Relaxed point defects in CdSb2O6 (P42/mnm)

Each is one defect in a periodic cell, named by the atoms that it adds and removes. Nearby atoms may have rearranged, and its site needn't be the most stable one. Unless it was free, the lattice is the bulk crystal's, which may come from another functional.

Cd in place of one Sb atom (Cd9O48Sb15, charge -3), loosely relaxed in r2SCAN:
72
Lattice="-9.6199 0 0 0 -9.6199 0 -4.8099 -4.8099 9.5432" pbc="T T T"
O -6.356 -6.353 0
Cd -4.804 -4.815 0.032
O -3.264 -3.267 -0.001
Cd -9.61 -9.628 0.078
O -1.092 -8.514 1.566
Sb -7.188 -7.19 1.606
Sb -2.419 -7.203 1.564
Sb -7.205 -2.42 1.567
Sb -2.431 -2.431 1.605
O -8.527 -1.105 1.589
O -5.745 -8.59 1.725
O -8.601 -5.761 1.726
O -1.021 -3.865 1.726
O -3.868 -1.026 1.723
O -3.819 -5.813 1.779
O -5.807 -3.814 1.772
O -6.185 -11.039 3.009
O -3.424 -8.209 3.011
O -8.089 -8.109 2.959
O -11.042 -6.186 3.01
O -6.19 -6.182 3.04
O -8.197 -3.442 3.012
O -3.437 -3.44 3.034
O -1.529 -1.522 2.965
Sb -4.808 -9.621 3.146
Sb -9.62 -4.812 3.147
Cd -9.636 -9.609 3.193
Sb -4.815 -4.809 3.204
Cd -7.24 -11.998 4.745
Cd -12.008 -7.231 4.749
Cd -11.972 -11.974 4.768
O -3.971 -10.484 4.772
O -5.648 -8.758 4.772
Cd -7.282 -7.283 4.769
O -8.76 -5.654 4.772
O -3.953 -5.669 4.807
O -10.479 -3.97 4.773
O -5.671 -3.947 4.808
O -8.709 -10.521 5.013
O -10.529 -8.701 5.022
Sb -9.621 -9.621 6.403
Sb -4.811 -9.622 6.368
Sb -9.618 -4.811 6.369
Sb -4.814 -4.811 6.404
O -6.194 -11.038 6.536
O -3.426 -8.207 6.537
O -11.036 -6.193 6.54
O -6.215 -6.218 6.514
O -8.203 -3.427 6.533
O -3.405 -3.41 6.518
O -11.052 -11.048 6.591
O -8.194 -8.191 6.598
O -10.625 -13.442 7.774
O -5.816 -13.428 7.803
O -13.447 -10.632 7.775
O -8.637 -10.61 7.839
O -10.608 -8.637 7.846
O -5.797 -8.614 7.775
O -13.428 -5.819 7.799
O -8.609 -5.794 7.776
Sb -12.036 -12.038 7.942
Sb -7.238 -12.005 7.927
Sb -12.003 -7.241 7.929
Sb -7.201 -7.203 7.943
O -12.864 -12.87 9.521
O -8.159 -12.808 9.491
O -6.441 -11.077 9.491
Cd -4.81 -9.624 9.529
O -12.81 -8.158 9.493
O -11.089 -6.431 9.494
O -6.373 -6.371 9.523
Cd -9.622 -4.812 9.528

Cd in place of one Sb atom (Cd9O48Sb15, charge -2, atomic moments summing to 0.9 μB), relaxed in r2SCAN:
72
Lattice="-9.6199 0 0 0 -9.6199 0 -4.8099 -4.8099 9.5432" pbc="T T T"
Cd -9.612 -9.628 0.05
Cd -4.801 -4.818 0.047
O -1.069 -8.541 1.596
Sb -7.188 -7.189 1.605
Sb -2.413 -7.21 1.579
Sb -7.212 -2.413 1.577
Sb -2.432 -2.431 1.605
O -8.552 -1.082 1.608
O -5.736 -8.582 1.728
O -8.592 -5.749 1.729
O -1.03 -3.876 1.728
O -3.879 -1.035 1.726
O -3.81 -5.82 1.781
O -5.813 -3.805 1.77
O -6.215 -11.023 3.018
O -3.398 -8.225 3.021
O -8.09 -8.105 2.966
O -11.025 -6.213 3.02
O -6.188 -6.178 3.031
O -8.213 -3.412 3.022
O -3.439 -3.441 3.027
O -1.529 -1.523 2.971
Sb -4.809 -9.621 3.146
Sb -9.62 -4.811 3.146
Cd -9.628 -9.615 3.195
Sb -4.815 -4.808 3.197
Cd -11.989 -11.989 4.765
Cd -7.233 -12.006 4.752
O -3.974 -10.487 4.769
O -5.647 -8.755 4.77
Cd -7.262 -7.262 4.765
Cd -12.012 -7.227 4.754
O -8.758 -5.652 4.769
O -3.954 -5.669 4.8
O -10.482 -3.971 4.771
O -5.671 -3.947 4.803
O -8.743 -10.494 4.98
O -10.497 -8.736 4.985
Sb -4.81 -9.621 6.362
Sb -9.619 -4.812 6.363
Sb -4.813 -4.811 6.392
O -6.222 -11.027 6.525
Sb -9.625 -9.619 6.46
O -3.399 -8.217 6.527
O -11.026 -6.22 6.529
O -6.217 -6.216 6.515
O -8.212 -3.401 6.524
O -3.405 -3.409 6.518
O -11.044 -11.039 6.583
O -8.203 -8.201 6.588
O -10.628 -13.446 7.766
O -5.811 -13.43 7.797
O -13.452 -10.634 7.767
O -8.627 -10.62 7.84
O -5.792 -8.611 7.767
O -13.431 -5.815 7.792
O -8.609 -5.791 7.768
Sb -12.038 -12.039 7.942
Sb -7.222 -12.021 7.935
O -10.615 -8.627 7.851
Sb -12.018 -7.225 7.937
Sb -7.201 -7.203 7.942
O -12.866 -12.87 9.524
O -8.131 -12.83 9.502
O -11.165 -11.162 9.536
O -6.418 -11.106 9.503
Cd -4.811 -9.623 9.527
O -12.831 -8.133 9.503
O -8.075 -8.079 9.536
O -11.114 -6.409 9.504
O -6.374 -6.371 9.525
Cd -9.622 -4.811 9.527

Sb in place of one O atom (Cd8O47Sb17, charge +1), loosely relaxed in r2SCAN:
72
Lattice="-9.6199 0 0 0 -9.6199 0 -4.8099 -4.8099 9.5432" pbc="T T T"
Cd -4.825 -9.532 0.017
Cd -4.828 -4.888 0.022
Cd -9.547 -0.126 0.024
O -1.013 -8.326 1.338
Sb -2.421 -7.003 1.447
Sb -7.288 -7.164 1.516
Sb -2.477 -2.521 1.528
Sb -7.155 -2.439 1.54
O -8.784 -5.799 1.711
O -1.01 -3.808 1.748
O -3.911 -1.17 1.719
O -3.932 -5.884 1.848
O -5.659 -3.645 1.753
O -8.396 -0.94 1.815
O -5.515 -8.602 1.93
O -1.565 -11.058 2.902
O -8.176 -3.436 2.924
O -2.937 -8.46 2.991
O -11.074 -6.213 3.023
O -6.32 -5.949 2.968
O -3.334 -3.509 3.039
Sb -10.589 -9.235 3.117
Sb -9.628 -4.811 3.147
O -6.289 -10.936 3.153
Sb -4.597 -9.692 3.191
Sb -4.844 -4.731 3.226
Sb -7.818 -9.476 3.436
O -8.774 -5.744 4.739
O -3.857 -10.509 4.798
O -5.515 -8.727 4.75
Cd -6.934 -6.981 4.762
Cd -2.518 -7.047 4.817
O -4.151 -5.721 4.814
O -10.353 -3.927 4.771
O -5.587 -3.807 4.825
Cd -7.389 -2.656 4.802
Cd -11.937 -2.457 4.758
O -8.763 -10.543 4.899
O -10.765 -8.773 5.057
O -6.252 -10.992 6.43
Sb -9.64 -9.594 6.431
Sb -4.789 -9.633 6.386
O -8.187 -8.189 6.42
Sb -9.589 -4.868 6.39
Sb -4.818 -4.733 6.438
O -3.338 -3.45 6.448
O -11.025 -11.032 6.53
O -11.037 -6.197 6.515
O -3.402 -8.214 6.562
O -6.271 -6.085 6.611
O -8.152 -3.517 6.604
O -10.573 -13.436 7.738
O -5.81 -8.582 7.73
O -5.737 -13.317 7.846
O -13.468 -10.666 7.758
O -8.647 -10.613 7.767
O -8.684 -5.88 7.834
O -13.431 -5.821 7.765
Sb -12.018 -12.059 7.875
Sb -7.196 -11.961 7.89
O -10.579 -8.585 7.851
Sb -11.999 -7.205 7.925
Sb -7.248 -7.237 7.91
O -12.835 -12.972 9.37
O -6.504 -10.89 9.425
O -8.132 -12.739 9.484
O -11.243 -11.127 9.491
Cd -4.787 -9.553 9.491
O -8.077 -8.175 9.481
O -12.867 -8.044 9.523
O -6.406 -6.393 9.539
O -11.144 -6.333 9.519

Sb in place of one O atom (Cd8O47Sb17, charge +3), loosely relaxed in r2SCAN:
72
Lattice="-9.6199 0 0 0 -9.6199 0 -4.8099 -4.8099 9.5432" pbc="T T T"
Cd -4.906 -9.493 0.004
O -3.15 -8.132 0.047
Cd -4.813 -4.894 0.004
O -6.502 -1.426 0.039
Cd -9.62 -0.026 0.015
Sb -7.448 -6.999 1.429
Sb -2.486 -2.545 1.482
Sb -2.355 -7.131 1.579
Sb -7.181 -2.499 1.56
O -3.951 -1.234 1.608
O -8.868 -5.694 1.664
O -5.665 -3.687 1.727
O -10.339 -8.415 1.827
O -3.932 -5.972 1.801
O -10.517 -3.612 1.795
O -8.559 -10.432 1.992
O -5.637 -8.804 2.071
O -6.357 -5.971 2.947
O -1.802 -10.965 2.973
O -3.03 -8.39 2.995
O -1.53 -6.053 3.02
O -3.326 -3.551 2.966
O -8.155 -3.434 2.975
O -6.275 -11.006 3.104
Sb -4.346 -9.781 3.164
Sb -9.656 -4.757 3.179
Sb -4.827 -4.806 3.184
Sb -10.069 -9.71 3.26
Sb -7.233 -9.238 3.253
O -8.951 -10.553 4.725
O -5.562 -8.815 4.654
O -8.871 -5.757 4.742
O -3.867 -10.572 4.838
O -10.499 -8.662 4.825
Cd -2.433 -7.093 4.794
Cd -6.991 -6.87 4.786
O -4.144 -5.782 4.797
O -10.296 -3.821 4.796
O -5.565 -3.83 4.783
Cd -7.358 -2.573 4.829
Cd -2.421 -2.602 4.764
Sb -9.636 -9.587 6.418
Sb -4.817 -9.635 6.38
O -8.147 -8.234 6.391
Sb -9.619 -4.831 6.41
Sb -4.818 -4.764 6.406
O -6.323 -10.951 6.459
O -11.113 -10.924 6.465
O -3.354 -8.27 6.503
O -11.134 -6.096 6.543
O -3.319 -3.508 6.49
O -6.347 -6.025 6.611
O -8.113 -3.549 6.607
O -5.783 -8.498 7.672
O -10.538 -13.308 7.752
O -5.701 -13.303 7.815
Sb -12.053 -11.99 7.844
O -8.679 -10.688 7.757
O -3.928 -10.664 7.766
O -10.543 -8.506 7.807
O -13.542 -5.887 7.788
O -8.767 -5.914 7.841
Sb -7.192 -12.015 7.938
Sb -12.052 -7.196 7.921
Sb -7.275 -7.211 7.893
O -12.897 -12.896 9.344
O -11.311 -11.03 9.448
O -7.988 -8.266 9.439
O -6.416 -11.061 9.522
Cd -4.949 -9.451 9.466
O -12.844 -8.12 9.525
O -6.431 -6.362 9.536

Sb in place of one O atom (Cd8O47Sb17, charge +5), loosely relaxed in r2SCAN:
72
Lattice="-9.6199 0 0 0 -9.6199 0 -4.8099 -4.8099 9.5432" pbc="T T T"
Cd -4.715 -9.576 0.001
O -3.331 -7.878 0
Sb -9.494 -7.717 0.001
O -6.507 -6.642 0.001
O -1.392 -6.416 0.002
Cd -4.907 -4.884 0
Cd -0.013 -4.551 0
O -3.223 -3.404 -0.001
O -8.013 -3.135 0
O -6.259 -1.513 0.001
O -1.951 -1.332 0.001
O -0.923 -8.499 1.547
O -8.708 -5.982 1.595
Sb -7.057 -2.37 1.634
Sb -2.54 -2.407 1.597
Sb -2.544 -7.162 1.677
O -0.987 -3.695 1.739
O -5.729 -8.566 1.823
Sb -7.064 -7.16 1.826
O -3.962 -5.843 1.803
O -5.691 -3.769 1.766
O -3.973 -1.086 1.807
O -8.465 -0.895 1.761
O -11.048 -10.892 2.854
O -8.154 -3.478 2.895
O -3.298 -8.351 3.004
O -11.086 -6.169 2.978
O -6.248 -10.999 3.119
Sb -9.578 -9.605 3.132
O -8.187 -8.173 3.051
O -6.291 -6.021 3.128
Sb -9.643 -4.786 3.127
O -3.313 -3.45 3.063
Sb -4.811 -9.653 3.252
Sb -4.779 -4.724 3.257
Cd -11.933 -11.926 4.666
O -8.81 -10.506 4.735
O -10.42 -8.677 4.68
O -8.784 -5.689 4.687
O -10.408 -3.877 4.734
O -5.593 -8.682 4.81
Cd -2.494 -7.281 4.788
O -4 -5.696 4.808
Cd -7.304 -2.47 4.755
O -3.974 -10.498 4.856
Cd -7.123 -7.117 4.878
O -5.606 -3.863 4.864
Sb -9.589 -9.536 6.286
Sb -9.622 -4.844 6.292
O -11.098 -10.834 6.416
Sb -4.831 -9.594 6.418
O -11.053 -6.196 6.426
Sb -4.767 -4.793 6.411
O -8.124 -8.259 6.482
O -8.114 -3.536 6.536
O -3.376 -3.362 6.492
O -6.276 -10.975 6.567
O -12.965 -8.281 6.647
O -6.238 -6.079 6.689
O -10.543 -13.378 7.722
Sb -11.875 -11.97 7.718
O -8.772 -10.653 7.742
O -8.779 -5.892 7.738
O -10.503 -8.583 7.778
O -5.79 -8.496 7.804
O -13.268 -5.696 7.784
Sb -7.353 -11.973 7.865
O -13.515 -10.783 7.944
Sb -11.866 -7.181 7.91
Sb -7.348 -7.216 7.947
O -5.734 -13.306 7.994
Cd -14.338 -6.122 9.541

Sb in place of one O atom (Cd8O47Sb17, charge +2, atomic moments summing to 0.8 μB), loosely relaxed in r2SCAN:
72
Lattice="-9.6199 0 0 0 -9.6199 0 -4.8099 -4.8099 9.5432" pbc="T T T"
Cd -4.791 -9.599 0.002
Cd -4.776 -4.831 -0.001
O -1.591 -1.55 0.014
Cd -9.531 -0.079 0.02
O -1.072 -8.352 1.337
Sb -2.457 -7.005 1.435
Sb -7.114 -7.118 1.514
Sb -7.179 -2.481 1.524
Sb -2.444 -2.513 1.541
O -0.952 -3.804 1.738
O -8.748 -5.953 1.773
O -3.985 -5.907 1.84
O -5.652 -3.648 1.768
O -3.923 -1.158 1.755
O -8.474 -1.024 1.79
O -5.539 -8.539 1.864
O -1.579 -11.071 2.946
O -8.134 -3.509 2.93
O -2.991 -8.441 3.005
O -11.104 -6.201 2.997
O -6.323 -5.975 2.993
O -3.296 -3.54 3.021
O -6.345 -10.871 3.104
Sb -10.661 -9.234 3.118
Sb -4.646 -9.665 3.193
Sb -9.624 -4.839 3.153
Sb -4.829 -4.727 3.227
Sb -7.906 -9.467 3.324
O -5.601 -8.747 4.726
O -8.812 -5.777 4.747
O -3.891 -10.493 4.793
Cd -6.983 -6.997 4.798
Cd -2.493 -7.007 4.823
O -4.163 -5.726 4.811
O -10.351 -3.921 4.765
O -5.564 -3.786 4.814
Cd -7.371 -2.621 4.788
Cd -11.99 -2.48 4.779
O -8.685 -10.463 4.871
O -10.744 -8.739 5.045
O -6.246 -10.996 6.44
Sb -9.63 -9.575 6.422
Sb -4.803 -9.629 6.389
O -8.166 -8.188 6.442
Sb -9.595 -4.855 6.391
Sb -4.82 -4.734 6.443
O -11.017 -11.02 6.505
O -3.409 -8.217 6.532
O -11.06 -6.165 6.541
O -3.32 -3.47 6.501
O -6.27 -6.076 6.609
O -8.135 -3.521 6.577
O -8.654 -10.618 7.744
O -10.543 -13.406 7.761
O -13.453 -10.681 7.756
O -10.579 -8.573 7.834
O -5.787 -8.582 7.758
O -8.677 -5.884 7.818
O -13.453 -5.833 7.78
O -5.726 -13.306 7.853
Sb -11.983 -12.04 7.885
Sb -7.208 -11.966 7.884
Sb -12.02 -7.218 7.919
Sb -7.221 -7.225 7.924
O -6.527 -10.888 9.427
O -12.728 -12.958 9.481
O -8.161 -12.736 9.471
O -11.206 -11.049 9.477
Cd -14.37 -9.648 9.518
O -12.855 -8.112 9.51
O -8.052 -8.148 9.496
O -11.178 -6.344 9.525

Sb in place of one O atom (Cd8O47Sb17, charge +4, atomic moments summing to 0.8 μB), loosely relaxed in r2SCAN:
72
Lattice="-9.6199 0 0 0 -9.6199 0 -4.8099 -4.8099 9.5432" pbc="T T T"
Cd -9.584 -9.617 0.013
O -3.176 -8.125 0.038
O -1.61 -1.521 0.005
O -6.516 -1.444 0.045
Sb -7.307 -6.918 1.423
Sb -2.461 -2.528 1.489
Sb -2.383 -7.129 1.568
Sb -7.196 -2.522 1.551
O -3.955 -1.227 1.637
O -8.853 -5.792 1.713
O -5.678 -3.709 1.74
O -10.376 -8.41 1.799
O -3.98 -5.993 1.798
O -10.5 -3.632 1.775
O -8.586 -10.428 1.999
O -5.732 -8.77 2.03
O -3.303 -3.567 2.948
O -1.782 -11.004 3.002
O -3.056 -8.391 2.991
O -6.365 -5.998 2.963
O -1.558 -6.049 3.007
O -8.152 -3.461 2.971
O -6.297 -10.992 3.1
Sb -10.121 -9.681 3.233
Sb -4.407 -9.747 3.154
Sb -9.676 -4.766 3.182
Sb -4.807 -4.801 3.183
Sb -7.3 -9.283 3.282
O -5.662 -8.854 4.632
O -8.814 -10.426 4.656
O -8.896 -5.761 4.743
O -3.881 -10.53 4.825
O -10.523 -8.681 4.827
Cd -2.429 -7.086 4.795
Cd -7.037 -6.889 4.808
O -4.155 -5.792 4.792
O -10.309 -3.807 4.795
O -5.541 -3.821 4.775
Cd -7.36 -2.602 4.827
Cd -2.477 -2.611 4.773
O -11.077 -10.933 6.435
Sb -9.622 -9.568 6.418
Sb -4.824 -9.647 6.39
O -8.138 -8.223 6.401
Sb -9.629 -4.827 6.408
Sb -4.814 -4.768 6.412
O -6.317 -10.968 6.456
O -3.372 -8.275 6.491
O -3.302 -3.522 6.534
O -11.148 -6.089 6.551
O -6.341 -6.02 6.602
O -8.108 -3.558 6.602
O -8.674 -10.685 7.74
O -5.778 -8.512 7.687
O -10.519 -13.299 7.769
O -5.686 -13.298 7.825
Sb -12.01 -11.98 7.845
O -13.525 -10.69 7.765
O -10.548 -8.504 7.797
O -13.549 -5.893 7.799
O -8.764 -5.918 7.829
Sb -7.197 -12.022 7.936
Sb -12.064 -7.208 7.918
Sb -7.251 -7.194 7.902
O -12.776 -12.896 9.447
O -11.275 -10.947 9.417
O -7.966 -8.235 9.445
Cd -9.704 -14.351 9.541
O -6.441 -11.052 9.519
Cd -9.561 -9.659 9.534
Cd -4.922 -9.508 9.477
O -12.849 -8.148 9.519

Sb in place of one Cd atom (Cd7O48Sb17, charge +3), loosely relaxed in r2SCAN:
72
Lattice="-9.6199 0 0 0 -9.6199 0 -4.8099 -4.8099 9.5432" pbc="T T T"
O -0.918 -8.697 1.539
O -8.701 -0.922 1.539
Sb -7.216 -7.215 1.645
Sb -2.442 -7.177 1.579
Sb -7.179 -2.44 1.579
Sb -2.404 -2.403 1.644
O -5.795 -8.594 1.756
O -8.601 -5.801 1.758
O -3.832 -5.792 1.755
O -5.79 -3.826 1.756
O -1.018 -3.817 1.756
O -3.822 -1.022 1.758
O -11.005 -11 3.003
O -6.305 -10.969 2.973
O -3.315 -8.267 2.974
O -8.233 -8.241 3.002
O -10.976 -6.299 2.973
O -6.217 -6.211 3.031
O -3.404 -3.407 3.029
O -8.266 -3.317 2.974
Sb -9.62 -9.619 3.183
Sb -4.81 -9.618 3.164
Sb -9.62 -4.809 3.164
Sb -4.81 -4.809 3.181
O -8.762 -10.481 4.749
O -10.477 -8.758 4.749
O -3.957 -10.473 4.768
O -5.661 -8.765 4.77
Cd -7.217 -7.216 4.769
Cd -2.405 -7.214 4.77
O -8.768 -5.664 4.768
O -3.951 -5.669 4.79
O -10.472 -3.956 4.77
O -5.668 -3.949 4.79
Cd -7.214 -2.404 4.769
Cd -2.406 -2.406 4.769
Sb -9.62 -9.621 6.357
Sb -4.81 -9.62 6.374
Sb -9.62 -4.811 6.374
Sb -4.81 -4.81 6.357
O -11.026 -11.024 6.508
O -8.214 -8.218 6.51
O -6.195 -6.191 6.535
O -3.427 -3.427 6.536
O -6.164 -11.112 6.565
O -3.455 -8.129 6.565
O -11.112 -6.164 6.565
O -8.126 -3.458 6.565
O -10.609 -13.409 7.781
O -13.41 -10.61 7.783
O -8.64 -10.603 7.783
O -10.6 -8.639 7.783
O -5.829 -8.629 7.781
O -8.632 -5.832 7.782
Sb -12.026 -12.026 7.894
Sb -7.213 -7.214 7.894
O -5.731 -13.508 7.999
Sb -7.251 -11.989 7.96
Sb -11.988 -7.252 7.959
O -13.51 -5.731 7.999
O -12.999 -13.001 9.541
O -8.077 -12.876 9.541
O -11.252 -11.249 9.541
O -6.367 -11.158 9.541
Cd -9.62 -9.619 9.541
Cd -4.81 -9.62 9.541
O -12.873 -8.081 9.541
O -7.988 -7.989 9.541
O -11.161 -6.364 9.541
O -6.24 -6.237 9.542
Cd -9.62 -4.81 9.541
Sb -4.809 -4.809 9.54

Sb in place of one Cd atom (Cd7O48Sb17, charge +1), loosely relaxed in r2SCAN:
72
Lattice="-9.6199 0 0 0 -9.6199 0 -4.8099 -4.8099 9.5432" pbc="T T T"
O -8.068 -3.269 -0.001
O -6.353 -1.55 0
O -0.934 -8.683 1.563
Sb -7.209 -7.208 1.633
Sb -2.432 -7.188 1.583
Sb -7.189 -2.431 1.584
Sb -2.41 -2.409 1.634
O -8.688 -0.934 1.569
O -5.797 -3.819 1.747
O -5.796 -8.595 1.751
O -8.601 -5.8 1.753
O -3.824 -5.8 1.75
O -1.019 -3.818 1.75
O -3.822 -1.02 1.753
O -11.012 -11.004 3.005
O -6.292 -10.974 2.983
O -3.325 -8.267 2.984
O -8.231 -8.23 3.003
O -10.975 -6.289 2.983
O -6.214 -6.209 3.03
O -3.407 -3.41 3.028
O -8.262 -3.329 2.985
Sb -9.62 -9.618 3.197
Sb -4.81 -9.619 3.163
Sb -9.62 -4.809 3.164
Sb -4.811 -4.809 3.169
O -8.76 -10.481 4.769
O -3.956 -10.476 4.771
O -10.479 -8.756 4.768
O -5.664 -8.763 4.767
Cd -7.216 -7.216 4.769
Cd -2.405 -7.214 4.769
O -8.766 -5.666 4.771
O -3.949 -5.671 4.772
O -10.475 -3.954 4.767
O -5.67 -3.947 4.769
Cd -7.214 -2.404 4.769
Cd -2.406 -2.406 4.769
Sb -4.811 -4.81 6.342
Sb -9.62 -9.621 6.371
Sb -4.81 -9.62 6.375
Sb -9.62 -4.81 6.375
O -11.023 -11.021 6.509
O -8.217 -8.221 6.511
O -6.198 -6.2 6.534
O -3.419 -3.424 6.535
O -6.168 -11.1 6.555
O -3.455 -8.139 6.555
O -11.103 -6.163 6.555
O -8.138 -3.454 6.554
O -10.609 -13.41 7.786
O -13.41 -10.61 7.788
O -8.633 -10.61 7.792
O -10.607 -8.631 7.789
O -5.828 -8.629 7.786
O -8.632 -5.833 7.788
Sb -12.019 -12.02 7.905
Sb -7.219 -7.22 7.906
O -5.743 -13.496 7.969
Sb -7.241 -12 7.955
Sb -11.998 -7.242 7.955
O -13.496 -5.745 7.976
O -12.979 -12.98 9.54
O -8.077 -12.88 9.539
O -11.225 -11.223 9.541
O -6.363 -11.16 9.539
Cd -9.619 -9.619 9.541
Cd -4.81 -9.62 9.541
O -8.014 -8.015 9.541
O -6.26 -6.258 9.542
Cd -9.62 -4.81 9.541
Sb -4.81 -4.809 9.541

Sb in place of one Cd atom (Cd7O48Sb17, charge +2, atomic moments summing to 0.9 μB), loosely relaxed in r2SCAN:
72
Lattice="-9.6199 0 0 0 -9.6199 0 -4.8099 -4.8099 9.5432" pbc="T T T"
O -0.926 -8.691 1.551
Sb -7.213 -7.211 1.64
Sb -2.437 -7.184 1.58
Sb -7.185 -2.435 1.581
Sb -2.407 -2.406 1.64
O -8.694 -0.927 1.554
O -5.795 -8.594 1.754
O -8.6 -5.798 1.755
O -3.827 -5.796 1.753
O -5.794 -3.823 1.751
O -1.02 -3.819 1.753
O -3.823 -1.022 1.755
O -11.008 -11.003 3.004
O -6.299 -10.971 2.978
O -3.319 -8.268 2.979
O -8.233 -8.234 3.003
O -10.974 -6.296 2.978
O -6.215 -6.21 3.03
O -3.406 -3.408 3.03
O -8.265 -3.322 2.979
Sb -9.62 -9.619 3.19
Sb -4.81 -9.619 3.164
Sb -9.62 -4.809 3.164
Sb -4.81 -4.809 3.175
O -8.76 -10.481 4.759
O -3.957 -10.475 4.77
O -10.48 -8.757 4.758
O -5.663 -8.764 4.769
Cd -7.216 -7.215 4.769
Cd -2.405 -7.214 4.769
O -8.767 -5.665 4.77
O -3.95 -5.671 4.78
O -10.474 -3.955 4.769
O -5.669 -3.948 4.78
Cd -7.214 -2.404 4.769
Cd -2.405 -2.405 4.769
Sb -4.81 -4.811 6.349
Sb -9.62 -9.62 6.363
Sb -4.81 -9.62 6.375
Sb -9.62 -4.81 6.374
O -11.024 -11.022 6.508
O -8.216 -8.219 6.509
O -6.196 -6.196 6.535
O -3.423 -3.426 6.535
O -6.165 -11.108 6.561
O -3.456 -8.132 6.561
O -11.109 -6.162 6.561
O -8.13 -3.457 6.561
O -10.608 -13.408 7.783
O -13.409 -10.609 7.785
O -8.636 -10.607 7.787
O -10.604 -8.635 7.786
O -5.83 -8.631 7.784
O -8.633 -5.834 7.785
Sb -12.022 -12.023 7.898
Sb -7.217 -7.217 7.899
O -5.736 -13.502 7.984
Sb -7.245 -11.995 7.958
Sb -11.993 -7.246 7.959
O -13.503 -5.738 7.988
O -12.989 -12.99 9.54
O -8.078 -12.879 9.54
O -11.238 -11.237 9.541
O -6.364 -11.159 9.541
Cd -9.62 -9.619 9.541
Cd -4.81 -9.62 9.541
O -12.876 -8.079 9.542
O -8.001 -8.002 9.541
O -11.162 -6.361 9.542
O -6.25 -6.249 9.541
Cd -9.62 -4.809 9.541
Sb -4.81 -4.809 9.541

One Cd vacancy (Cd15O96Sb32, charge -2), loosely relaxed in r2SCAN:
143
Lattice="0 9.6199 -9.5432 9.6199 0 -9.5432 -9.6199 0 -9.5432" pbc="T T T"
O -1.414 8.208 -25.627
Cd 2.395 7.225 -23.872
O 0.847 8.772 -23.915
Sb -0.002 4.809 -22.254
Sb -4.811 9.618 -22.254
O 1.403 6.222 -22.105
O -1.408 8.212 -22.119
O 3.397 8.217 -22.105
O 0.99 8.63 -20.87
O 5.793 8.622 -20.85
O 0.998 3.828 -20.85
O -0.991 5.824 -20.845
O 3.8 5.819 -20.841
O -3.796 8.629 -20.845
Sb -2.399 7.221 -20.697
Sb 2.395 7.225 -20.695
O -1.599 3.309 -19.086
Cd -0.002 4.796 -19.086
O -3.253 6.367 -19.087
O 1.534 6.378 -19.087
O -6.312 8.022 -19.086
O -1.547 8.073 -19.086
O 3.242 8.086 -19.086
Cd -4.824 9.618 -19.087
Sb -2.384 2.385 -17.492
Sb 2.377 2.377 -17.517
Sb -7.236 7.236 -17.492
Sb -2.399 7.221 -17.476
Sb 2.395 7.225 -17.478
Sb 7.243 7.243 -17.516
O -1.014 1.013 -17.375
O -8.609 8.605 -17.375
O -3.81 3.811 -17.315
O 0.998 3.827 -17.323
O -5.81 5.811 -17.315
O -0.991 5.825 -17.327
O 3.8 5.819 -17.332
O -3.796 8.629 -17.328
O 0.99 8.63 -17.302
O 5.793 8.622 -17.324
Sb -0.001 0 -16.055
O -3.427 1.415 -16.073
O 1.413 1.412 -16.085
O -6.221 3.399 -16.068
O -1.415 3.427 -16.073
O 3.403 3.403 -16.104
O -8.205 6.193 -16.073
O -3.399 6.222 -16.068
O 1.403 6.222 -16.068
O 6.216 6.216 -16.104
O -6.194 8.206 -16.073
O -1.408 8.212 -16.054
O 3.398 8.217 -16.068
Sb -4.81 4.81 -15.918
Sb -0.002 4.809 -15.918
Sb 4.81 4.81 -15.93
Sb -4.811 9.618 -15.919
O -0.848 0.848 -14.371
O -5.662 0.855 -14.315
O 3.957 0.855 -14.315
Cd -7.21 2.41 -14.288
Cd -2.395 2.395 -14.329
Cd 2.41 2.41 -14.341
O -8.765 3.958 -14.315
O -3.955 3.955 -14.307
O 0.855 3.958 -14.315
O 5.664 3.955 -14.323
O -5.665 5.665 -14.307
O -0.855 5.662 -14.314
O 3.955 5.665 -14.323
O 8.765 5.662 -14.315
Cd -2.41 7.21 -14.289
Cd 2.394 7.225 -14.301
Cd 7.209 7.209 -14.341
O -3.958 8.764 -14.315
O 0.847 8.773 -14.258
O 5.662 8.765 -14.315
Sb -0.001 0 -12.773
Sb 4.811 0.002 -12.711
Sb -4.81 4.81 -12.7
Sb 0.002 4.811 -12.711
Sb 4.81 4.81 -12.712
O -3.398 1.403 -12.562
O 1.407 1.408 -12.576
O 6.192 1.415 -12.557
O -1.403 3.398 -12.562
O 3.398 3.399 -12.562
O 8.205 3.427 -12.557
O 1.415 6.193 -12.557
O 6.221 6.221 -12.562
O 3.427 8.205 -12.557
O -6.216 3.403 -12.526
O -3.404 6.216 -12.526
O -1.412 8.207 -12.545
O -5.794 0.998 -11.307
O -0.991 0.99 -11.327
O 3.795 0.991 -11.302
O 8.605 1.012 -11.254
O -3.801 3.801 -11.298
O 0.99 3.795 -11.302
O 5.81 3.81 -11.315
O -0.998 5.793 -11.306
O 3.81 5.81 -11.314
O 1.013 8.607 -11.255
Sb -2.395 2.395 -11.152
Sb 2.398 2.399 -11.154
Sb -7.243 2.377 -11.113
Sb 7.236 2.384 -11.138
Sb -2.377 7.243 -11.113
Sb 2.384 7.236 -11.138
Cd 0 0 -9.543
Cd 4.824 0.002 -9.543
O -8.093 1.529 -9.543
O -3.243 1.534 -9.543
O 1.546 1.546 -9.543
O 6.309 1.602 -9.543
O -1.534 3.243 -9.543
O -6.351 3.268 -9.543
O 3.252 3.252 -9.543
Cd -4.81 4.81 -9.543
Cd 0.002 4.824 -9.543
Cd 4.81 4.81 -9.543
O 1.6 6.309 -9.543
O -3.268 6.352 -9.543
O -1.528 8.091 -9.543
Sb -2.395 2.395 -7.935
Sb 2.399 2.399 -7.933
O -5.793 0.998 -7.78
O -0.991 0.991 -7.759
O 3.795 0.991 -7.784
O -3.801 3.801 -7.789
O 0.991 3.795 -7.784
O -0.998 5.793 -7.779
O -3.398 1.403 -6.525
O 1.408 1.408 -6.51
O -1.403 3.398 -6.525
Sb 4.811 0.002 -6.375
Sb 0.002 4.811 -6.375
Sb 0 0 -6.314
Cd -2.395 2.395 -4.758
O -0.848 0.848 -4.715
Sb -0.001 0 -3.031
O 1.411 1.414 -3.002
